Relaxed crystal structures

CaCuSn3 (Cmmm), relaxed in r2SCAN:
{"group": "Cmmm", "cell": {"a": 4.545, "b": 24.104, "c": 4.56}, "sites": [["Ca", "4i", 0, 0.1696, 0], ["Cu", "4j", 0, 0.3879, 0.5], ["Sn", "4i", 0, 0.4408, 0], ["Sn", "4j", 0, 0.0595, 0.5], ["Sn", "4j", 0, 0.2841, 0.5]]}

CaCuPb3 (Cmmm), relaxed in r2SCAN:
{"group": "Cmmm", "cell": {"a": 4.77, "b": 25.034, "c": 4.721}, "sites": [["Ca", "4i", 0, 0.1748, 0], ["Cu", "4j", 0, 0.3877, 0.5], ["Pb", "4i", 0, 0.4387, 0], ["Pb", "4j", 0, 0.0621, 0.5], ["Pb", "4j", 0, 0.2855, 0.5]]}

SrCuSn3 (Cmmm), relaxed in r2SCAN:
{"group": "Cmmm", "cell": {"a": 4.6, "b": 24.366, "c": 4.66}, "sites": [["Sr", "4i", 0, 0.169, 0], ["Cu", "4j", 0, 0.3891, 0.5], ["Sn", "4i", 0, 0.4416, 0], ["Sn", "4j", 0, 0.0586, 0.5], ["Sn", "4j", 0, 0.2842, 0.5]]}

CaCuGe3 (Cmmm), relaxed in r2SCAN:
{"group": "Cmmm", "cell": {"a": 4.137, "b": 21.937, "c": 4.231}, "sites": [["Ca", "4i", 0, 0.1686, 0], ["Cu", "4j", 0, 0.3889, 0.5], ["Ge", "4i", 0, 0.444, 0], ["Ge", "4j", 0, 0.0561, 0.5], ["Ge", "4j", 0, 0.2815, 0.5]]}

MgCuSn3 (Cmmm), relaxed in r2SCAN:
{"group": "Cmmm", "cell": {"a": 4.38, "b": 25.423, "c": 4.353}, "sites": [["Mg", "4i", 0, 0.1659, 0], ["Cu", "4j", 0, 0.3827, 0.5], ["Sn", "4i", 0, 0.4417, 0], ["Sn", "4j", 0, 0.0599, 0.5], ["Sn", "4j", 0, 0.2849, 0.5]]}

SrCuGe3 (Cmmm), relaxed in r2SCAN:
{"group": "Cmmm", "cell": {"a": 4.215, "b": 22.265, "c": 4.364}, "sites": [["Sr", "4i", 0, 0.1678, 0], ["Cu", "4j", 0, 0.3914, 0.5], ["Ge", "4i", 0, 0.4449, 0], ["Ge", "4j", 0, 0.0551, 0.5], ["Ge", "4j", 0, 0.2818, 0.5]]}

BaCuSn3 (Cmmm), relaxed in r2SCAN:
{"group": "Cmmm", "cell": {"a": 4.669, "b": 24.784, "c": 4.775}, "sites": [["Ba", "4i", 0, 0.1677, 0], ["Cu", "4j", 0, 0.3908, 0.5], ["Sn", "4i", 0, 0.4426, 0], ["Sn", "4j", 0, 0.0575, 0.5], ["Sn", "4j", 0, 0.2841, 0.5]]}
